Relaxed point defects in Si7C7H9 (Cm)

Each is one defect in a periodic cell, named by the atoms that it adds and removes. Nearby atoms may have rearranged, and its site needn't be the most stable one. Unless it was free, the lattice is the bulk crystal's, which may come from another functional.

One Si vacancy (C42H54Si41), relaxed in r2SCAN:
137
Lattice="7.6249 -4.6427 0.4716 7.6249 4.6427 0.4716 -1.1623 0 20.7569" pbc="T T T"
H 5.277 -3.139 1.027
H 5.277 3.14 1.027
H 2.624 -1.55 1.482
H 2.624 1.551 1.482
H 10.252 0.001 1.962
Si 5.495 -3.139 2.502
Si 5.495 3.141 2.502
H 6.972 -3.143 2.722
H 6.972 3.145 2.722
H 5.221 -0.806 2.787
H 5.221 0.807 2.787
Si 2.873 -1.554 2.953
Si 2.873 1.556 2.953
C 4.727 -1.642 3.277
C 4.727 1.643 3.277
Si 10.49 0.001 3.436
H 1.086 0.001 3.524
C 2.168 0.001 3.717
C 12.352 0.001 3.742
H 8.681 -1.548 4.022
H 8.681 1.55 4.022
C 9.765 -1.547 4.196
C 9.765 1.548 4.196
Si 5.04 -1.554 5.13
Si 5.04 1.556 5.13
H 6.517 -1.549 5.374
H 6.517 1.55 5.374
Si 2.424 0.001 5.582
Si 12.653 0.001 5.603
H 14.133 0.001 5.831
C 4.299 0.001 5.889
Si 10.04 -1.548 6.061
Si 10.04 1.549 6.061
C 11.915 -1.546 6.376
C 11.915 1.547 6.376
H 8.248 -3.101 6.657
H 8.245 0.001 6.662
H 8.248 3.102 6.657
C 9.333 -3.097 6.838
C 9.33 0.001 6.841
C 9.333 3.099 6.838
Si 4.592 0.001 7.757
H 6.067 -3.097 8.001
H 6.07 0.001 7.998
H 6.067 3.099 8.001
Si 12.213 -1.545 8.237
Si 12.213 1.547 8.237
C 3.853 -1.545 8.533
C 3.853 1.547 8.533
Si 9.601 -3.096 8.701
Si 9.6 0.001 8.704
Si 9.601 3.097 8.701
H 0.182 0.001 8.838
C 1.268 0.001 9.014
C 11.475 0.001 9.009
H 7.806 -1.549 9.31
H 7.806 1.551 9.31
C 8.892 -1.548 9.485
C 8.892 1.549 9.485
Si 4.157 -1.546 10.395
Si 4.157 1.547 10.395
H 5.637 -1.546 10.628
H 5.637 1.548 10.628
Si 1.545 0.001 10.876
Si 11.781 0.001 10.869
H 13.261 0.001 11.101
C 3.422 0.001 11.171
Si 9.17 -1.547 11.347
Si 9.17 1.549 11.347
C 11.047 -1.548 11.642
C 11.047 1.549 11.642
H 7.378 -3.095 11.964
H 7.379 0.001 11.964
H 7.378 3.096 11.964
C 8.465 -3.095 12.135
C 8.466 0.001 12.135
C 8.465 3.096 12.135
Si 3.737 0.001 13.031
H 5.217 -3.094 13.256
H 5.217 0.001 13.256
H 5.217 3.095 13.256
Si 11.361 -1.547 13.502
Si 11.361 1.549 13.502
C 3.006 -1.547 13.809
C 3.006 1.548 13.809
Si 8.752 -3.094 13.996
Si 8.752 0.001 13.995
Si 8.752 3.096 13.996
H -0.661 0.001 14.151
C 0.427 0.001 14.317
C 10.631 0.001 14.28
H 6.964 -1.547 14.623
H 6.964 1.548 14.623
C 8.052 -1.547 14.788
C 8.052 1.548 14.788
Si 3.33 -1.547 15.666
Si 3.33 1.548 15.666
H 4.812 -1.547 15.884
H 4.812 1.548 15.884
Si 10.955 0.001 16.137
Si 0.723 0.001 16.176
C 2.605 0.001 16.448
H 12.437 0.001 16.355
Si 8.348 -1.547 16.648
Si 8.348 1.548 16.648
C 10.23 -1.547 16.92
C 10.23 1.548 16.92
H 6.562 -3.094 17.27
H 6.562 0.001 17.27
H 6.562 3.096 17.27
C 7.648 -3.094 17.444
C 7.648 0.001 17.444
C 7.648 3.096 17.444
Si 2.937 0.001 18.301
H 4.419 -3.094 18.525
H 4.418 0.001 18.526
H 4.419 3.096 18.525
Si 10.563 -1.546 18.774
Si 10.563 1.548 18.774
C 2.196 -1.547 19.049
C 2.196 1.548 19.049
Si 7.944 -3.095 19.304
Si 7.945 0.001 19.304
Si 7.944 3.096 19.304
C 9.821 0.001 19.521
C -0.399 0.001 19.593
H 6.139 -1.549 19.924
H 6.139 1.551 19.924
H 2.422 -1.549 20.124
C 7.226 -1.547 20.064
C 7.226 1.548 20.064
H 2.422 1.551 20.124
H 13.763 0.001 20.396
H 10.05 0.001 20.596
H -0.209 0.001 20.672
H 7.42 -1.55 21.143
H 7.42 1.552 21.143
